Relaxed surfaces of Ag3GdBr6 (C2)

Miller indices refer to the conventional cell with roughly a = 7.3 Å, b = 12.3 Å, c = 7.2 Å, beta = 108.0°. A slab's termination, or an adsorbate's site, needn't be the most stable one. Unless it was free, the lattice is the bulk crystal's, which may come from another functional.

A (021) slab (9 Ag, 18 Br and 3 Gd atoms, net moment 21 μB), relaxed in r2SCAN+rVV10 with the first 12 atoms held:
30
Lattice="7.0154 0 0 1.1721 8.9412 0 0 0 29.4788" pbc="T T F"
Br 3.539 2.267 12.144
Br 2.323 6.142 12.881
Ag 1.172 3.563 13.229
Br 7.018 0.984 13.66
Br 5.821 4.755 14.427
Gd 4.68 2.168 14.749
Br 4.701 8.543 15.083
Ag 3.512 5.921 15.531
Br 2.341 3.355 15.835
Ag 1.172 0.764 16.28
Br 1.203 7.122 16.598
Br 5.83 2.056 17.335
Br 6.613 6.795 7.912
Br 3.07 4.791 9.074
Ag 4.469 7.042 9.479
Br 2.383 8.803 9.876
Gd 1.042 6.347 10.196
Br 6.801 3.755 10.712
Ag 5.99 1.055 11.048
Ag 4.469 4.955 11.612
Br 5.961 7.572 11.725
Ag 5.945 8.221 17.7
Br 4.504 5.645 18.089
Ag 1.228 2.872 18.337
Br 2.604 0.596 18.876
Gd 2.354 7.069 19.359
Br 0.868 4.76 20.096
Ag 5.874 6.664 20.263
Br 7.408 8.803 20.312
Br 3.704 6.839 21.744

A (021) slab (15 Ag, 30 Br and 5 Gd atoms, net moment 35 μB), relaxed in r2SCAN+rVV10 with the first 12 atoms held:
50
Lattice="7.0154 0 0 1.1721 8.9412 0 0 0 38.3869" pbc="T T F"
Br 1.203 7.122 16.598
Br 5.83 2.056 17.335
Ag 5.852 8.418 17.683
Br 4.683 5.839 18.114
Br 2.313 0.669 18.881
Gd 2.344 7.023 19.203
Br 1.194 4.457 19.537
Ag 7.02 1.835 19.985
Br 7.021 8.21 20.289
Ag 5.852 5.619 20.734
Br 4.711 3.036 21.052
Br 3.495 6.911 21.789
Br 6.514 6.793 7.838
Br 3.016 4.789 8.98
Ag 4.419 7.036 9.478
Br 2.32 8.786 9.793
Gd 0.97 6.327 10.094
Br 6.76 3.719 10.628
Ag 6.014 0.999 11.113
Ag 4.425 4.863 11.506
Br 5.937 7.527 11.706
Br 3.528 2.188 12.129
Br 2.301 6.104 12.736
Ag 1.149 3.589 13.126
Br 7.046 1.028 13.713
Br 5.779 4.761 14.373
Gd 4.656 2.213 14.708
Br 4.681 8.569 15.15
Ag 3.479 5.961 15.364
Br 2.337 3.406 15.822
Ag 1.172 0.814 16.277
Ag 2.291 4.324 22.048
Br 1.238 1.695 22.616
Br 7.011 5.531 23.358
Gd 5.934 2.93 23.587
Br 4.721 0.428 24.135
Ag 4.641 6.84 24.338
Br 3.54 4.192 24.638
Ag 2.285 1.363 25.252
Br 2.304 7.812 25.769
Br 6.917 2.821 26.252
Ag 5.909 0.108 26.865
Ag 2.344 3.738 27.021
Br 5.631 6.478 26.956
Br 3.651 1.414 27.838
Gd 3.554 7.828 28.426
Br 2.129 5.423 29.03
Ag 7.085 7.194 29.205
Br 0.327 0.524 29.373
Br 4.969 7.53 30.753

A (132) slab (15 Ag, 30 Br and 5 Gd atoms, net moment 35 μB), relaxed in r2SCAN+rVV10 with the first 20 atoms held:
50
Lattice="10.6813 0 0 2.3364 11.9086 0 0 0 25.8223" pbc="T T F"
Ag 6.179 4.922 10.929
Ag 5.338 1.021 10.989
Gd 6.93 8.921 10.955
Br 7.708 2.59 11.494
Br 8.472 6.602 11.543
Br 9.204 10.54 11.473
Ag 10.711 8.216 12.083
Br 0.822 1.852 12.631
Br 1.574 5.795 12.576
Br 2.298 9.798 12.595
Ag 4.677 11.384 13.125
Gd 3.093 3.475 13.152
Ag 3.836 7.483 13.186
Br 4.634 1.156 13.739
Br 5.366 5.094 13.67
Br 6.207 9.052 13.691
Ag 6.873 2.77 14.279
Br 8.417 0.349 14.773
Br 9.141 4.352 14.792
Br 10.002 8.315 14.828
Br 6.234 0.903 8.084
Br 7.365 4.726 8.124
Br 7.61 8.895 8.202
Br 11.018 3.489 8.414
Ag 9.1 6.64 8.764
Ag 9.901 10.382 8.799
Br 12.302 11.836 8.846
Gd 8.454 2.27 8.906
Br 11.389 7.973 9.151
Ag 1.343 1.508 10.013
Ag 11.392 5.463 10.093
Br 3.785 3.32 10.37
Br 4.724 7.265 10.446
Br 5.422 11.276 10.365
Gd 12.348 9.972 15.426
Ag 10.657 1.876 15.825
Br 2.16 3.651 15.793
Br 3.945 11.54 15.834
Ag 11.452 6.04 15.861
Br 3.065 7.579 15.863
Ag 7.464 8.736 16.057
Br 5.999 2.766 17.003
Gd 8.177 4.447 17.324
Ag 7.572 0.403 17.44
Br 6.482 6.604 17.354
Br 7.864 10.616 17.889
Ag 9.541 8.585 18.001
Br 11.784 10.17 18.137
Br 9.574 2.244 18.356
Br 10.269 6.091 18.38

A (151) slab (15 Ag, 30 Br and 5 Gd atoms, net moment 35 μB), relaxed in r2SCAN+rVV10 with the first 17 atoms held:
50
Lattice="11.4391 0 0 2.8981 11.7721 0 0 0 25.1569" pbc="T T F"
Ag 5.766 10.398 11.243
Br 8.651 10.444 11.159
Br 2.88 10.451 11.162
Ag 2.898 7.687 11.839
Br 5.805 7.633 11.897
Ag 8.618 7.634 11.927
Br 11.43 7.662 11.914
Br 2.869 4.922 12.587
Br 8.631 4.868 12.554
Gd 11.47 4.894 12.572
Br 5.716 2.146 13.237
Br 11.488 2.14 13.233
Ag 8.602 2.094 13.317
Ag 8.633 11.154 13.914
Ag 2.913 11.102 14.002
Br 5.726 11.129 13.989
Br 11.54 11.1 13.971
Br 0.559 0.365 7.428
Br 11.845 9.477 7.53
Br 5.512 0.605 7.813
Br 5.685 8.974 8.328
Gd 3.035 9.683 8.541
Ag 5.914 11.615 8.507
Br 2.648 6.886 8.996
Br 8.732 6.862 9.13
Ag 10.425 10.935 9.119
Ag 11.351 6.988 9.157
Br 5.544 4.203 9.539
Br 11.536 4.084 9.807
Ag 8.457 4.316 9.839
Ag 2.842 4.152 9.92
Br 8.476 1.532 10.331
Gd 5.618 1.604 10.463
Br 2.806 1.424 10.732
Br 8.702 8.434 14.578
Br 2.971 8.357 14.689
Gd 5.845 8.342 14.767
Br 5.833 5.646 15.214
Br 11.486 5.497 15.299
Ag 2.93 5.601 15.372
Ag 0.825 2.793 15.775
Ag 5.516 3.02 15.985
Br 8.418 2.898 16.125
Gd 8.536 0.159 16.572
Br 5.69 0.339 16.652
Br 11.312 0.349 16.75
Br 3.07 3.467 16.983
Ag 8.62 9.323 17.296
Br 6.045 8.962 17.459
Br 11.13 9.594 18.022

A (131) slab (12 Ag, 24 Br and 4 Gd atoms, net moment 28 μB), relaxed in r2SCAN+rVV10 with the first 20 atoms held:
40
Lattice="9.0177 0 0 3.5985 10.8584 0 0 0 24.0181" pbc="T T F"
Ag 3.685 1.767 10.543
Br 6.391 0.89 10.556
Br 0.976 2.696 10.598
Br 4.559 4.54 10.61
Gd 1.846 5.398 10.577
Br 8.169 6.271 10.551
Ag 5.415 7.219 10.616
Br 2.719 8.098 10.553
Ag 9.016 9.031 10.622
Br 6.306 9.887 10.586
Br 3.631 1.755 13.407
Br 7.218 3.543 13.439
Br 1.884 5.404 13.41
Ag 8.195 6.282 13.397
Gd 6.356 9.912 13.431
Br 3.662 10.786 13.405
Ag 6.327 0.875 13.469
Ag 0.91 2.687 13.475
Br 5.486 7.21 13.451
Br 9.069 9.055 13.463
Br 6.982 3.554 6.953
Br 9.023 0.379 7.242
Br 9.344 9.129 7.528
Br 3.684 1.822 7.674
Br 1.79 5.312 7.725
Br 5.263 7.286 7.744
Gd 6.347 0.968 7.831
Ag 4.584 4.674 7.812
Ag 2.934 8.459 7.757
Ag 9.554 2.956 7.858
Ag 3.479 9.92 15.985
Gd 7.361 3.511 16.154
Br 6.25 9.893 16.23
Ag 2.134 5.359 16.252
Br 8.128 6.24 16.313
Ag 5.456 7.036 16.302
Br 6.779 0.789 16.37
Br 1.081 2.895 16.397
Br 4.846 4.21 16.938
Br 3.001 7.618 17.21

A (111) slab (9 Ag, 18 Br and 3 Gd atoms, net moment 21 μB), relaxed in r2SCAN+rVV10 with the first 10 atoms held:
30
Lattice="6.9885 0 0 2.295 10.4319 0 0 0 28.1542" pbc="T T F"
Ag 2.342 1.02 12.827
Br 1.242 3.69 12.8
Br 5.903 8.857 12.793
Br 4.728 2.062 14.053
Br 2.382 7.325 14.113
Gd 8.195 9.908 14.084
Ag 4.751 8.359 15.346
Br 1.202 0.551 15.387
Ag 7.009 3.103 15.379
Br 5.872 5.676 15.355
Br 4.183 4.953 8.058
Br 0.892 3.261 8.234
Ag 5.565 2.593 8.993
Ag 6.259 5.254 9.796
Br 8.363 6.81 10.041
Br 3.609 1.566 10.243
Gd 2.575 4.287 10.321
Br 0.097 0.059 11.386
Ag 3.399 7.929 11.741
Ag 5.953 2.73 11.761
Br 4.644 5.319 11.929
Br 2.531 4.153 16.246
Br 7.028 9.479 16.51
Ag 7.965 6.709 16.943
Br 3.387 7.715 17.732
Br 6.024 2.69 17.957
Gd 4.577 5.15 17.997
Ag 1.079 4.291 18.679
Br 6.614 6.511 19.351
Br 3.203 4.359 20.227
